Relaxed surfaces of SmTh3N4 (Pm-3m)

Miller indices refer to the conventional cell with roughly a = 5.1 Å. A slab's termination, or an adsorbate's site, needn't be the most stable one. Unless it was free, the lattice is the bulk crystal's, which may come from another functional.

A (100) slab (12 N, 3 Sm and 9 Th atoms), relaxed in r2SCAN with the first 8 atoms held:
24
Lattice="5.1409 0 0 0 5.1409 0 0 0 28.4723" pbc="T T F"
N 0 0 12.951
Th 2.57 0 12.951
Th 0 2.57 12.951
N 2.57 2.57 12.951
Sm 0 0 15.521
N 2.57 0 15.521
N 0 2.57 15.521
Th 2.57 2.57 15.521
N 0 0 7.879
Th 2.57 0 7.884
Th 0 2.57 7.884
N 2.57 2.57 7.902
N 2.57 0 10.256
N 0 2.57 10.256
Sm 0 0 10.415
Th 2.57 2.57 10.407
Th 2.57 0 18.061
Th 0 2.57 18.061
N 0 0 18.158
N 2.57 2.57 18.251
Sm 0 0 20.549
N 2.57 0 20.546
N 0 2.57 20.546
Th 2.57 2.57 20.642

A (310) slab (28 N, 7 Sm and 21 Th atoms), relaxed in r2SCAN with the first 20 atoms held:
56
Lattice="5.1409 0 0 0 16.257 0 0 0 26.9999" pbc="T T F"
Th 0 4.877 11.874
N 2.57 4.877 11.874
Sm 0 13.006 11.874
N 2.57 13.006 11.874
N 0 2.439 12.687
Th 2.57 2.439 12.687
N 0 10.567 12.687
Th 2.57 10.567 12.687
Th 0 0 13.5
N 2.57 0 13.5
Sm 0 8.128 13.5
N 2.57 8.128 13.5
N 0 5.69 14.313
Th 2.57 5.69 14.313
N 0 13.818 14.313
Th 2.57 13.818 14.313
Sm 0 3.251 15.126
N 2.57 3.251 15.126
Th 0 11.38 15.126
N 2.57 11.38 15.126
Th 2.57 0.688 7.847
N 0 0.481 8.043
Sm 0 6.39 8.679
Th 0 14.567 8.701
N 2.57 14.835 8.694
N 2.57 6.267 8.943
Th 2.57 4.088 9.442
N 0 4.289 9.546
N 0 12.18 9.513
Th 2.57 12.2 9.564
N 2.57 1.541 9.984
Sm 0 1.63 10.225
Th 0 9.884 10.311
N 2.57 9.909 10.315
N 0 7.324 10.851
Th 2.57 7.402 10.999
N 0 15.426 10.98
Th 2.57 15.445 11.125
Th 2.57 8.936 15.868
Th 2.57 0.709 15.985
N 0 8.949 15.996
N 0 0.842 16.222
N 2.57 14.407 16.663
Sm 0 14.528 16.656
Th 0 6.503 16.786
N 2.57 6.63 17.022
N 0 12.201 17.433
N 0 3.796 17.513
Th 2.57 4.056 17.462
Th 2.57 12.239 17.52
N 2.57 1.85 18.072
Sm 0 9.81 18.246
Th 0 1.731 18.346
N 2.57 9.621 18.3
N 0 7.559 18.906
Th 2.57 7.548 19.169
